Relaxed crystal structures

Ca4HfO6 (R-3c), relaxed in r2SCAN:
{"group": "R-3c", "cell": {"a": 9.524, "c": 11.452}, "sites": [["Ca", "6a", 0, 0, 0.25], ["Ca", "18e", 0.349, 0, 0.25], ["Hf", "6b", 0, 0, 0], ["O", "36f", 0.0321, 0.19, 0.3929]]}
